Relaxed crystal structures

W3Mo3Te8 (R3), relaxed in r2SCAN:
{"group": "R3", "cell": {"a": 10.408, "c": 11.89}, "sites": [["Mo", "9b", 0.0128, 0.1544, 0.405], ["W", "9b", 0.9875, 0.8461, 0.5954], ["Te", "9b", 0.324, 0.2958, 0.4131], ["Te", "9b", 0.6763, 0.7047, 0.5882], ["Te", "3a", 0, 0, 0.2145], ["Te", "3a", 0, 0, 0.7874]]}

Mo2ReAsTe3 (P-1), relaxed in r2SCAN:
{"group": "P-1", "cell": {"a": 7.087, "b": 7.066, "c": 7.086, "alpha": 89.28, "beta": 89.32, "gamma": 89.8}, "sites": [["Re", "2i", 0.4151, 0.5549, 0.2556], ["Mo", "2i", 0.2508, 0.4167, 0.5578], ["Mo", "2i", 0.5496, 0.2498, 0.4168], ["Te", "2i", 0.7441, 0.3987, 0.1029], ["Te", "2i", 0.1103, 0.7551, 0.4], ["Te", "2i", 0.3977, 0.1096, 0.7602], ["As", "2i", 0.2375, 0.2445, 0.2414]]}

Mo5ReAsTe7 (P1), relaxed in r2SCAN:
{"group": "P1", "cell": {"a": 7.139, "b": 7.118, "c": 7.139, "alpha": 90.79, "beta": 90.55, "gamma": 91.14}, "sites": [["Mo", "1a", 0.417, 0.551, 0.25], ["Mo", "1a", 0.2494, 0.4236, 0.5536], ["Mo", "1a", 0.5485, 0.2564, 0.4203], ["Re", "1a", 0.5815, 0.4521, 0.7463], ["Mo", "1a", 0.7476, 0.5881, 0.4482], ["Mo", "1a", 0.4507, 0.7565, 0.5857], ["Te", "1a", 0.7449, 0.3915, 0.1124], ["Te", "1a", 0.1163, 0.7543, 0.3926], ["Te", "1a", 0.3828, 0.1242, 0.7546], ["Te", "1a", 0.2588, 0.6086, 0.8919], ["Te", "1a", 0.8856, 0.26, 0.6079], ["Te", "1a", 0.6001, 0.8957, 0.2548], ["As", "1a", 0.2308, 0.2385, 0.2443], ["Te", "1a", 0.7772, 0.7804, 0.7822]]}

Mo5ReSbTe7 (P1), relaxed in r2SCAN:
{"group": "P1", "cell": {"a": 7.153, "b": 7.144, "c": 7.158, "alpha": 91.08, "beta": 91.29, "gamma": 91.49}, "sites": [["Mo", "1a", 0.417, 0.548, 0.249], ["Mo", "1a", 0.252, 0.417, 0.549], ["Mo", "1a", 0.5495, 0.2513, 0.416], ["Re", "1a", 0.5834, 0.4463, 0.7415], ["Mo", "1a", 0.7466, 0.5825, 0.4454], ["Mo", "1a", 0.4519, 0.7476, 0.5821], ["Te", "1a", 0.7408, 0.3844, 0.1098], ["Te", "1a", 0.1168, 0.7441, 0.3852], ["Te", "1a", 0.3848, 0.1174, 0.7451], ["Te", "1a", 0.2619, 0.5995, 0.8876], ["Te", "1a", 0.8876, 0.2549, 0.604], ["Te", "1a", 0.6, 0.8906, 0.2526], ["Sb", "1a", 0.2091, 0.2086, 0.2144], ["Te", "1a", 0.7804, 0.7737, 0.7794]]}

Mo5ReAsTe7 (P-1), relaxed in r2SCAN:
{"group": "P-1", "cell": {"a": 7.129, "b": 14.261, "c": 7.104, "alpha": 91.02, "beta": 91.12, "gamma": 91.6}, "sites": [["Mo", "2i", 0.4175, 0.022, 0.2459], ["Mo", "2i", 0.2435, 0.9578, 0.5409], ["Mo", "2i", 0.5364, 0.8724, 0.4137], ["Te", "2i", 0.7484, 0.9479, 0.1133], ["Te", "2i", 0.1178, 0.1244, 0.3988], ["Te", "2i", 0.3853, 0.8078, 0.7459], ["As", "2i", 0.227, 0.8675, 0.2283], ["Re", "2i", 0.4175, 0.526, 0.2572], ["Mo", "2i", 0.2496, 0.4587, 0.5559], ["Mo", "2i", 0.5499, 0.3747, 0.4166], ["Te", "2i", 0.7364, 0.4446, 0.1091], ["Te", "2i", 0.1168, 0.6224, 0.3852], ["Te", "2i", 0.3887, 0.3074, 0.75], ["Te", "2i", 0.2189, 0.3596, 0.2232]]}

Mo3AsTe3 (R-3), no spin, relaxed in r2SCAN:
{"group": "R-3", "cell": {"a": 9.906, "c": 12.398}, "sites": [["Mo", "18f", 0.0162, 0.1604, 0.4024], ["Te", "18f", 0.3379, 0.3111, 0.4216], ["As", "6c", 0, 0, 0.2379]]}

Mo3ReAsTe7 (Pm), relaxed in r2SCANh:
{"group": "Pm", "cell": {"a": 6.381, "b": 6.925, "c": 7.665, "beta": 96.67}, "sites": [["Re", "1a", 0.186, 0, 0.015], ["Mo", "1b", 0.1893, 0.5, 0.021], ["Mo", "2c", 0.8115, 0.238, 1], ["As", "1a", 0.574, 0, 0.1241], ["Te", "1b", 0.6014, 0.5, 0.1987], ["Te", "2c", 0.4009, 0.2496, 0.8198], ["Te", "2c", 0.1109, 0.245, 0.2724], ["Te", "1a", 0.8939, 0, 0.7387], ["Te", "1b", 0.8849, 0.5, 0.7509]]}

MoFeAs2 (P21/m), relaxed in r2SCAN:
{"group": "P2_1/m", "cell": {"a": 5.905, "b": 3.37, "c": 6.263, "beta": 89.68}, "sites": [["Mo", "2e", 0.0073, 0.25, 0.1892], ["Fe", "2e", 0.5143, 0.25, 0.3091], ["As", "2e", 0.206, 0.25, 0.5656], ["As", "2e", 0.6923, 0.25, 0.9184]]}

MoCoGeAs (P21/m), relaxed in r2SCAN:
{"group": "P2_1/m", "cell": {"a": 5.932, "b": 3.385, "c": 5.858, "beta": 90.09}, "sites": [["Mo", "2e", -0.0024, 0.25, 0.2499], ["Co", "2e", 0.5, 0.25, 0.2156], ["Ge", "2e", 0.3059, 0.25, 0.5751], ["As", "2e", 0.7364, 0.25, 0.9085]]}

MoFeAs2 (P21/m), no spin, relaxed in r2SCAN:
{"group": "P2_1/m", "cell": {"a": 5.577, "b": 3.459, "c": 6.161, "beta": 90.27}, "sites": [["Mo", "2e", 0.0063, 0.25, 0.191], ["Fe", "2e", 0.5079, 0.25, 0.2836], ["As", "2e", 0.2312, 0.25, 0.5744], ["As", "2e", 0.6748, 0.25, 0.9151]]}

Mo2CoAs3 (P21/m), relaxed in r2SCAN:
{"group": "P2_1/m", "cell": {"a": 8.594, "b": 3.394, "c": 13.18, "beta": 103.94}, "sites": [["Mo", "2e", 0.115, 0.25, 0.0661], ["Mo", "2e", 0.7921, 0.25, 0.402], ["Mo", "2e", 0.4612, 0.25, 0.7267], ["Mo", "2e", 0.3726, 0.25, 0.9437], ["Co", "2e", 0.0261, 0.25, 0.2708], ["Co", "2e", 0.6953, 0.25, 0.6001], ["As", "2e", 0.3023, 0.25, 0.268], ["As", "2e", 0.9733, 0.25, 0.5937], ["As", "2e", 0.6526, 0.25, 0.9135], ["As", "2e", 0.3792, 0.25, 0.5311], ["As", "2e", 0.0553, 0.25, 0.8665], ["As", "2e", 0.713, 0.25, 0.2084]]}

Mo2CoAs3 (P63/mmc), relaxed in r2SCAN:
{"group": "P6_3/mmc", "cell": {"a": 3.41, "c": 18.201}, "sites": [["Co", "2a", 0, 0, 0], ["Mo", "4e", 0, 0, 0.1592], ["As", "4f", "1/3", "2/3", 0.0702], ["As", "2c", "1/3", "2/3", 0.25]]}

Mo2CoAs3 (Pnma), relaxed in r2SCAN:
{"group": "Pnma", "cell": {"a": 17.359, "b": 3.407, "c": 6.283}, "sites": [["Co", "4c", 0.0036, 0.25, 0.2142], ["Mo", "4c", 0.3401, 0.25, 0.1912], ["Mo", "4c", 0.6658, 0.25, 0.1854], ["As", "4c", 0.0595, 0.25, 0.5852], ["As", "4c", 0.4108, 0.25, 0.573], ["As", "4c", 0.731, 0.25, 0.5698]]}
